Relaxed surfaces of Ba (Im-3m)

Miller indices refer to the conventional cell with roughly a = 5.1 Å. A slab's termination, or an adsorbate's site, needn't be the most stable one. Unless it was free, the lattice is the bulk crystal's, which may come from another functional.

A (110) slab (Ba3), relaxed in RPBE:
3
Lattice="4.4627 0 0 -1.4876 4.2075 0 0 0 23.0876" pbc="T T F"
Ba 0 0 7.984
Ba 1.488 2.104 11.544
Ba 0 0 15.104

A (110) slab with N added as an adsorbate (Ba6N), relaxed in RPBE with the first 4 atoms held:
7
Lattice="2.9751 4.2075 0 -5.9503 4.2075 0 0 0 23.0876" pbc="T T F"
Ba 0 0 6.734
Ba -1.488 4.207 6.734
Ba -2.975 2.104 10.294
Ba 1.488 2.104 10.294
N 1.488 2.104 12.709
Ba 0 0 13.543
Ba -1.488 4.207 13.594

A (110) slab with N added as an adsorbate (Ba6N), relaxed in RPBE with the first 4 atoms held:
7
Lattice="2.9751 4.2075 0 -5.9503 4.2075 0 0 0 23.0876" pbc="T T F"
Ba 0 0 6.734
Ba -1.488 4.207 6.734
Ba -2.975 2.104 10.294
Ba 1.488 2.104 10.294
N -2.231 6.311 11.894
Ba -1.511 4.567 13.459
Ba -2.951 8.056 13.459
